Relaxed structures from a DFT study of Fe on Mo's site at the 1/2⟨111⟩ edge dislocation in Mo (Im-3m)

They can include metastable forms and reference structures, such as a clean host or a free molecule. Learned potentials proposed many of the starting structures, and made any amorphous part.

The defect in the dipole's cell (FeMo608, net moment 2.1 μB), relaxed in PBEsol with the first 428 atoms held:
609
Lattice="39.4671 0 0 0.48 30.9928 -2.5555 0 0 7.6665" pbc="T T T"
Mo 0.737 15.525 -1.279
Mo 19.166 15.548 -1.276
Mo 3.352 15.666 -1.283
Mo 16.553 15.688 -1.271
Mo 5.978 15.79 -1.285
Mo 13.926 15.808 -1.269
Mo 8.623 15.868 -1.281
Mo 11.278 15.875 -1.274
Mo 3.249 20.169 -1.292
Mo 16.651 20.191 -1.264
Mo 5.921 20.255 -1.288
Mo 8.605 20.305 -1.281
Mo 11.294 20.31 -1.274
Mo 13.979 20.27 -1.267
Mo 19.516 24.539 -1.283
Mo 39.84 24.508 -1.276
Mo 3.116 24.606 -1.279
Mo 16.776 24.633 -1.279
Mo 5.853 24.684 -1.278
Mo 8.585 24.732 -1.278
Mo 11.314 24.739 -1.277
Mo 14.043 24.704 -1.277
Mo 22.545 28.731 -1.287
Mo 36.798 28.696 -1.271
Mo 39.632 28.833 -1.274
Mo 19.711 28.874 -1.284
Mo 2.982 28.958 -1.275
Mo 16.897 29.002 -1.282
Mo 5.782 29.067 -1.276
Mo 8.563 29.141 -1.276
Mo 14.105 29.103 -1.283
Mo 11.332 29.156 -1.281
Mo 7.921 9.15 -0.061
Mo 0.536 0.027 -0.001
Mo 17.433 0.123 -0.001
Mo 3.369 0.162 -0.002
Mo 6.193 0.287 -0.003
Mo 14.602 0.259 -0.001
Mo 8.998 0.365 -0.001
Mo 11.792 0.355 -0.001
Mo 26 4.092 0.002
Mo 28.751 4.053 -0.001
Mo 31.499 4.063 -0.003
Mo 34.255 4.121 -0.004
Mo 23.237 4.174 0.003
Mo 37.024 4.211 -0.005
Mo 0.342 4.321 -0.009
Mo 20.457 4.281 0.006
Mo 3.151 4.448 -0.015
Mo 17.654 4.41 0.012
Mo 6.005 4.602 -0.018
Mo 14.806 4.567 0.015
Mo 11.882 4.737 0
Mo 8.942 4.756 -0.001
Mo 26.061 8.509 -0.007
Mo 28.769 8.474 -0.003
Mo 31.477 8.481 0.001
Mo 34.185 8.527 0.005
Mo 23.36 8.578 -0.009
Mo 36.887 8.604 0.007
Mo 20.668 8.673 -0.008
Mo 39.581 8.703 0.005
Mo 2.783 8.817 0
Mo 17.996 8.785 -0.003
Mo 15.368 8.926 0.015
Mo 5.402 8.957 -0.021
Mo 10.372 9.237 0.008
Mo 20.845 13.179 -0.012
Mo 39.395 13.207 0.009
Mo 2.541 13.349 0.006
Mo 18.233 13.32 -0.008
Mo 5.145 13.5 0.004
Mo 15.631 13.474 -0.004
Mo 7.76 13.626 0.002
Mo 13.021 13.609 -0.001
Mo 10.391 13.67 0
Mo 2.426 17.883 -0.013
Mo 18.353 17.864 0.012
Mo 5.066 17.995 -0.012
Mo 15.719 17.981 0.014
Mo 7.724 18.072 -0.007
Mo 10.396 18.096 0.002
Mo 13.065 18.064 0.01
Mo 2.286 22.367 -0.008
Mo 15.813 22.448 0.007
Mo 18.508 22.36 0.006
Mo 4.986 22.452 -0.007
Mo 7.693 22.509 -0.004
Mo 10.401 22.529 0.001
Mo 13.109 22.507 0.004
Mo 21.483 26.634 -0.013
Mo 38.8 26.642 0.008
Mo 2.124 26.756 0.004
Mo 18.688 26.756 -0.007
Mo 4.898 26.854 0.002
Mo 7.657 26.924 0.001
Mo 10.407 26.95 0
Mo 13.156 26.926 -0.003
Mo 15.914 26.857 -0.004
Mo 30.145 30.628 -0.002
Mo 27.348 30.669 -0.003
Mo 32.944 30.681 0
Mo 24.531 30.783 -0.001
Mo 35.763 30.797 -0.001
Mo 21.696 30.924 -0.001
Mo 38.594 30.931 -0.001
Mo 12.836 9.119 0.058
Mo 4.847 6.682 1.25
Mo 7.726 6.818 1.226
Mo 30.587 1.847 1.276
Mo 25.041 1.926 1.281
Mo 27.819 1.855 1.279
Mo 33.362 1.905 1.274
Mo 22.242 2.038 1.281
Mo 36.157 2.006 1.274
Mo 38.969 2.127 1.272
Mo 19.421 2.17 1.283
Mo 2.33 2.26 1.269
Mo 16.58 2.319 1.285
Mo 5.179 2.408 1.269
Mo 8.033 2.543 1.271
Mo 13.721 2.477 1.281
Mo 10.875 2.571 1.279
Mo 25.12 6.316 1.276
Mo 27.85 6.268 1.276
Mo 30.578 6.262 1.276
Mo 33.309 6.298 1.277
Mo 22.385 6.396 1.278
Mo 36.044 6.367 1.277
Mo 19.643 6.496 1.283
Mo 38.785 6.46 1.275
Mo 2.066 6.567 1.267
Mo 16.886 6.612 1.296
Mo 14.068 6.742 1.31
Mo 11.056 6.852 1.3
Mo 22.534 10.842 1.262
Mo 38.594 10.906 1.29
Mo 1.764 11.03 1.288
Mo 19.887 10.957 1.265
Mo 17.268 11.093 1.27
Mo 4.369 11.178 1.281
Mo 14.681 11.264 1.281
Mo 6.945 11.353 1.271
Mo 12.107 11.42 1.286
Mo 9.524 11.462 1.274
Mo 1.608 15.573 1.275
Mo 17.425 15.642 1.284
Mo 4.225 15.71 1.271
Mo 6.857 15.822 1.271
Mo 14.804 15.772 1.287
Mo 9.509 15.879 1.276
Mo 12.163 15.86 1.284
Mo 1.477 20.097 1.264
Mo 4.138 20.201 1.263
Mo 14.872 20.248 1.29
Mo 17.538 20.157 1.291
Mo 6.814 20.276 1.27
Mo 9.502 20.311 1.276
Mo 12.19 20.302 1.284
Mo 1.288 24.542 1.279
Mo 4.029 24.635 1.277
Mo 17.689 24.604 1.276
Mo 6.765 24.704 1.276
Mo 9.495 24.739 1.278
Mo 12.223 24.732 1.278
Mo 14.953 24.684 1.278
Mo 23.495 28.68 1.269
Mo 37.745 28.743 1.284
Mo 20.653 28.828 1.27
Mo 1.106 28.876 1.282
Mo 3.917 28.997 1.28
Mo 17.833 28.961 1.272
Mo 6.712 29.097 1.28
Mo 12.255 29.145 1.275
Mo 15.033 29.074 1.272
Mo 9.486 29.154 1.278
Mo 37.95 4.246 2.55
Mo 1.275 4.361 2.545
Mo 4.096 4.495 2.539
Mo 6.971 4.659 2.537
Mo 26.964 8.493 2.55
Mo 21.564 8.639 2.547
Mo 24.26 8.552 2.547
Mo 6.254 9.014 2.521
Mo 8.748 9.203 2.507
Mo 19.102 13.271 2.546
Mo 3.303 17.923 2.542
Mo 5.95 18.025 2.544
Mo 3.185 22.398 2.547
Mo 5.887 22.475 2.549
Mo 19.617 26.718 2.547
Mo 1.48 0.072 2.554
Mo 18.378 0.075 2.554
Mo 4.312 0.206 2.554
Mo 15.544 0.216 2.554
Mo 7.13 0.321 2.553
Mo 12.727 0.331 2.556
Mo 9.93 0.373 2.554
Mo 24.16 4.143 2.558
Mo 26.917 4.074 2.557
Mo 29.666 4.051 2.554
Mo 32.417 4.078 2.552
Mo 35.176 4.148 2.552
Mo 21.386 4.243 2.561
Mo 18.592 4.365 2.566
Mo 15.761 4.51 2.57
Mo 12.871 4.684 2.567
Mo 9.923 4.78 2.555
Mo 29.671 8.472 2.554
Mo 32.38 8.492 2.558
Mo 35.087 8.55 2.561
Mo 37.787 8.635 2.562
Mo 1.008 8.739 2.56
Mo 18.882 8.746 2.551
Mo 3.665 8.86 2.552
Mo 16.235 8.876 2.562
Mo 13.665 9.045 2.599
Mo 11.18 9.222 2.593
Mo 0.801 13.253 2.564
Mo 3.409 13.399 2.561
Mo 16.498 13.422 2.551
Mo 6.015 13.547 2.559
Mo 13.892 13.569 2.553
Mo 8.635 13.652 2.557
Mo 11.269 13.661 2.556
Mo 16.6 17.945 2.569
Mo 13.952 18.041 2.567
Mo 8.614 18.086 2.55
Mo 11.287 18.092 2.56
Mo 16.712 22.421 2.562
Mo 8.596 22.52 2.553
Mo 11.304 22.526 2.557
Mo 14.012 22.491 2.56
Mo 39.732 26.682 2.562
Mo 3.05 26.791 2.558
Mo 16.837 26.826 2.55
Mo 5.819 26.882 2.557
Mo 8.574 26.938 2.556
Mo 11.323 26.948 2.554
Mo 14.074 26.907 2.552
Mo 28.282 30.645 2.554
Mo 31.076 30.636 2.555
Mo 25.472 30.74 2.554
Mo 33.881 30.716 2.556
Mo 36.706 30.841 2.555
Mo 22.642 30.876 2.555
Mo 39.539 30.976 2.555
Mo 28.742 1.844 3.833
Mo 25.969 1.896 3.836
Mo 31.511 1.86 3.83
Mo 34.292 1.935 3.829
Mo 23.177 1.997 3.836
Mo 37.092 2.045 3.829
Mo 20.364 2.124 3.837
Mo 0.443 2.17 3.827
Mo 3.277 2.308 3.824
Mo 17.53 2.267 3.84
Mo 14.674 2.425 3.839
Mo 6.132 2.458 3.825
Mo 8.98 2.568 3.826
Mo 11.822 2.555 3.837
Mo 26.031 6.296 3.831
Mo 28.759 6.262 3.831
Mo 31.488 6.269 3.831
Mo 34.22 6.318 3.832
Mo 23.297 6.366 3.832
Mo 36.957 6.397 3.832
Mo 0.233 6.494 3.828
Mo 20.558 6.461 3.835
Mo 2.987 6.605 3.816
Mo 17.809 6.572 3.845
Mo 5.788 6.724 3.801
Mo 8.73 6.847 3.791
Mo 36.823 10.834 3.845
Mo 20.767 10.916 3.819
Mo 39.476 10.945 3.845
Mo 18.138 11.045 3.824
Mo 2.636 11.076 3.842
Mo 5.231 11.236 3.833
Mo 15.54 11.203 3.832
Mo 7.805 11.399 3.826
Mo 12.967 11.376 3.841
Mo 10.387 11.468 3.835
Mo 2.48 15.62 3.828
Mo 18.296 15.595 3.837
Mo 15.679 15.732 3.841
Mo 5.101 15.752 3.825
Mo 7.739 15.848 3.828
Mo 13.045 15.837 3.841
Mo 10.394 15.881 3.835
Mo 2.362 20.134 3.819
Mo 18.423 20.121 3.846
Mo 5.028 20.23 3.821
Mo 15.762 20.221 3.846
Mo 7.709 20.293 3.827
Mo 10.398 20.313 3.834
Mo 13.085 20.288 3.841
Mo 2.202 24.575 3.833
Mo 18.602 24.572 3.83
Mo 4.942 24.661 3.832
Mo 7.675 24.72 3.832
Mo 10.405 24.741 3.833
Mo 13.133 24.72 3.833
Mo 15.864 24.66 3.832
Mo 35.848 28.646 3.84
Mo 21.598 28.781 3.825
Mo 38.689 28.789 3.839
Mo 2.045 28.918 3.836
Mo 18.771 28.919 3.827
Mo 4.851 29.034 3.835
Mo 15.964 29.04 3.828
Mo 7.638 29.122 3.835
Mo 13.179 29.128 3.829
Mo 10.409 29.159 3.832
Mo 15.018 6.695 3.86
Mo 12.106 6.833 3.881
Mo 19.324 0.027 5.11
Mo 2.425 0.117 5.11
Mo 5.254 0.248 5.109
Mo 16.488 0.17 5.109
Mo 8.065 0.348 5.109
Mo 13.663 0.298 5.111
Mo 10.86 0.369 5.109
Mo 25.081 4.116 5.113
Mo 27.834 4.061 5.111
Mo 30.582 4.054 5.108
Mo 33.335 4.097 5.107
Mo 22.313 4.207 5.115
Mo 36.099 4.179 5.106
Mo 19.526 4.322 5.119
Mo 38.878 4.283 5.103
Mo 2.211 4.403 5.099
Mo 5.047 4.546 5.093
Mo 16.71 4.458 5.126
Mo 13.843 4.626 5.127
Mo 7.948 4.712 5.099
Mo 10.895 4.772 5.108
Mo 25.16 8.528 5.103
Mo 27.866 8.482 5.106
Mo 30.574 8.474 5.11
Mo 33.283 8.508 5.114
Mo 22.462 8.607 5.102
Mo 35.988 8.576 5.117
Mo 19.774 8.708 5.104
Mo 38.685 8.668 5.117
Mo 1.898 8.776 5.114
Mo 17.114 8.829 5.112
Mo 4.54 8.907 5.101
Mo 14.512 8.981 5.139
Mo 7.095 9.082 5.061
Mo 9.574 9.234 5.087
Mo 19.972 13.224 5.099
Mo 38.521 13.163 5.121
Mo 1.672 13.3 5.119
Mo 4.277 13.45 5.115
Mo 17.365 13.37 5.104
Mo 14.762 13.523 5.107
Mo 6.886 13.59 5.114
Mo 12.146 13.64 5.111
Mo 9.513 13.667 5.112
Mo 1.55 17.84 5.099
Mo 17.478 17.906 5.124
Mo 4.184 17.96 5.098
Mo 14.837 18.013 5.123
Mo 6.836 18.051 5.101
Mo 9.504 18.094 5.109
Mo 12.177 18.081 5.118
Mo 1.388 22.334 5.103
Mo 4.085 22.426 5.103
Mo 17.611 22.392 5.118
Mo 6.79 22.494 5.105
Mo 9.499 22.527 5.11
Mo 12.207 22.519 5.113
Mo 14.913 22.471 5.117
Mo 1.196 26.72 5.116
Mo 20.548 26.677 5.101
Mo 3.974 26.824 5.113
Mo 17.761 26.792 5.105
Mo 6.739 26.905 5.112
Mo 9.491 26.947 5.111
Mo 12.239 26.94 5.108
Mo 14.993 26.884 5.107
Mo 29.214 30.631 5.111
Mo 26.411 30.701 5.109
Mo 32.009 30.654 5.112
Mo 23.587 30.829 5.11
Mo 34.821 30.755 5.111
Mo 37.65 30.886 5.111
Mo 20.75 30.972 5.11
Mo 12.011 9.179 5.168
Mo 6.746 6.771 6.35
Mo 29.665 1.842 6.388
Mo 26.895 1.872 6.391
Mo 32.435 1.88 6.385
Mo 24.11 1.959 6.391
Mo 35.223 1.969 6.385
Mo 21.304 2.08 6.392
Mo 38.03 2.085 6.383
Mo 1.385 2.214 6.382
Mo 18.477 2.218 6.394
Mo 4.227 2.357 6.38
Mo 15.628 2.372 6.396
Mo 7.084 2.505 6.384
Mo 12.77 2.521 6.391
Mo 9.927 2.575 6.386
Mo 24.209 6.34 6.387
Mo 26.94 6.28 6.386
Mo 29.668 6.26 6.387
Mo 32.398 6.281 6.387
Mo 35.132 6.341 6.387
Mo 21.472 6.427 6.389
Mo 37.871 6.428 6.387
Mo 1.149 6.53 6.381
Mo 18.727 6.533 6.397
Mo 3.913 6.644 6.367
Mo 15.956 6.653 6.412
Mo 13.098 6.794 6.433
Mo 9.837 6.851 6.375
Mo 21.649 10.878 6.373
Mo 37.71 10.868 6.401
Mo 0.888 10.987 6.401
Mo 19.011 11 6.377
Mo 3.505 11.125 6.396
Mo 16.403 11.146 6.383
Mo 6.089 11.297 6.385
Mo 13.826 11.325 6.396
Mo 8.665 11.438 6.381
Mo 11.248 11.452 6.396
Fe 29.684 19.494 -1.28
Mo 27.124 19.619 -1.295
Mo 32.245 19.6 -1.263
Mo 24.541 19.797 -1.282
Mo 34.829 19.77 -1.275
Mo 37.428 19.928 -1.286
Mo 21.94 19.954 -1.271
Mo 0.593 20.057 -1.291
Mo 19.308 20.083 -1.266
Mo 27.976 24.151 -1.32
Mo 25.062 24.301 -1.307
Mo 22.268 24.426 -1.292
Mo 37.084 24.397 -1.263
Mo 28.255 28.441 -1.284
Mo 31.094 28.43 -1.273
Mo 33.942 28.543 -1.273
Mo 25.403 28.572 -1.284
Mo 31.341 24.138 -1.241
Mo 34.282 24.276 -1.247
Mo 28.885 21.74 -0.055
Mo 28.786 12.914 -0.006
Mo 31.458 12.919 0.004
Mo 26.121 12.961 -0.013
Mo 34.12 12.981 0.009
Mo 23.474 13.057 -0.015
Mo 36.767 13.082 0.011
Mo 28.807 17.35 -0.007
Mo 26.188 17.436 -0.004
Mo 31.417 17.376 -0.013
Mo 34.049 17.46 -0.002
Mo 23.58 17.58 0
Mo 36.657 17.607 -0.005
Mo 20.972 17.728 0.006
Mo 39.268 17.751 -0.009
Mo 31.308 21.773 0.046
Mo 26.417 21.95 -0.05
Mo 33.804 21.992 0.037
Mo 23.844 22.121 -0.012
Mo 36.401 22.142 0.004
Mo 21.193 22.253 0.002
Mo 39.062 22.263 -0.005
Mo 30.154 26.213 -0.003
Mo 27.208 26.309 -0.014
Mo 33.1 26.34 0.016
Mo 24.316 26.487 -0.016
Mo 35.977 26.507 0.014
Mo 27.983 19.576 1.233
Mo 29.026 24.134 1.25
Mo 26.011 24.253 1.244
Mo 27.882 10.7 1.271
Mo 30.57 10.692 1.277
Mo 33.257 10.727 1.284
Mo 25.201 10.754 1.264
Mo 35.934 10.803 1.289
Mo 27.91 15.14 1.273
Mo 30.562 15.13 1.278
Mo 25.272 15.232 1.267
Mo 33.207 15.191 1.281
Mo 35.843 15.296 1.285
Mo 22.649 15.358 1.27
Mo 38.461 15.432 1.28
Mo 20.037 15.5 1.277
Mo 30.541 19.539 1.273
Mo 33.112 19.649 1.291
Mo 25.401 19.734 1.269
Mo 35.692 19.827 1.275
Mo 22.81 19.906 1.281
Mo 20.187 20.042 1.288
Mo 38.304 19.973 1.267
Mo 32.34 24.174 1.324
Mo 35.225 24.319 1.304
Mo 23.191 24.386 1.257
Mo 38.005 24.435 1.287
Mo 20.431 24.502 1.27
Mo 29.2 28.426 1.275
Mo 26.357 28.519 1.273
Mo 32.04 28.456 1.282
Mo 34.895 28.593 1.284
Mo 27.008 12.94 2.545
Mo 24.355 13.022 2.541
Mo 21.72 13.136 2.542
Mo 37.526 17.656 2.549
Mo 0.674 17.796 2.545
Mo 29.696 21.755 2.548
Mo 27.241 21.875 2.491
Mo 24.71 22.072 2.535
Mo 0.489 22.299 2.549
Mo 25.274 26.429 2.54
Mo 22.423 26.588 2.541
Mo 29.677 12.908 2.553
Mo 32.346 12.934 2.562
Mo 35.004 13.011 2.565
Mo 37.645 13.121 2.566
Mo 29.681 17.336 2.554
Mo 27.059 17.396 2.552
Mo 32.304 17.382 2.556
Mo 24.447 17.527 2.555
Mo 34.92 17.506 2.554
Mo 21.843 17.68 2.56
Mo 19.229 17.82 2.565
Mo 32.14 21.848 2.621
Mo 34.661 22.046 2.577
Mo 22.081 22.213 2.554
Mo 37.284 22.186 2.555
Mo 19.407 22.326 2.561
Mo 31.131 26.239 2.555
Mo 28.199 26.254 2.553
Mo 34.066 26.398 2.57
Mo 36.923 26.555 2.568
Mo 26.094 10.732 3.822
Mo 28.779 10.693 3.829
Mo 31.467 10.698 3.835
Mo 34.151 10.749 3.842
Mo 23.422 10.81 3.818
Mo 28.795 15.133 3.829
Mo 31.449 15.134 3.834
Mo 26.153 15.203 3.826
Mo 34.09 15.218 3.841
Mo 23.522 15.313 3.823
Mo 36.717 15.34 3.839
Mo 20.907 15.452 3.83
Mo 39.332 15.479 3.834
Mo 28.828 19.549 3.835
Mo 26.259 19.672 3.818
Mo 33.971 19.707 3.841
Mo 23.677 19.854 3.834
Mo 36.56 19.879 3.828
Mo 21.064 19.999 3.841
Mo 39.181 20.016 3.821
Mo 26.989 24.196 3.79
Mo 24.122 24.345 3.807
Mo 21.348 24.465 3.823
Mo 38.924 24.472 3.839
Mo 30.148 28.423 3.835
Mo 27.307 28.475 3.828
Mo 32.989 28.495 3.836
Mo 24.449 28.625 3.825
Mo 31.386 19.561 3.874
Mo 30.251 24.133 3.851
Mo 33.329 24.228 3.869
Mo 36.159 24.358 3.854
Mo 27.896 12.923 5.102
Mo 30.567 12.912 5.112
Mo 25.237 12.99 5.097
Mo 33.235 12.953 5.119
Mo 35.887 13.044 5.122
Mo 22.595 13.095 5.097
Mo 30.555 17.344 5.116
Mo 27.945 17.386 5.122
Mo 33.177 17.419 5.113
Mo 25.317 17.48 5.11
Mo 22.712 17.63 5.114
Mo 35.788 17.557 5.109
Mo 38.398 17.704 5.103
Mo 20.101 17.775 5.119
Mo 28.07 21.795 5.057
Mo 25.569 22.019 5.077
Mo 35.523 22.094 5.124
Mo 22.964 22.169 5.106
Mo 38.17 22.226 5.108
Mo 20.301 22.29 5.114
Mo 29.182 26.219 5.114
Mo 32.127 26.285 5.122
Mo 26.237 26.368 5.094
Mo 23.367 26.539 5.095
Mo 35.027 26.456 5.126
Mo 37.863 26.599 5.122
Mo 30.497 21.73 5.155
Mo 32.961 21.92 5.164
Mo 26.988 10.714 6.38
Mo 29.674 10.69 6.386
Mo 32.362 10.711 6.393
Mo 24.311 10.78 6.374
Mo 35.043 10.774 6.399
Mo 29.678 15.127 6.386
Mo 27.031 15.169 6.38
Mo 32.328 15.16 6.394
Mo 24.396 15.271 6.378
Mo 34.968 15.255 6.396
Mo 21.778 15.405 6.383
Mo 37.589 15.386 6.393
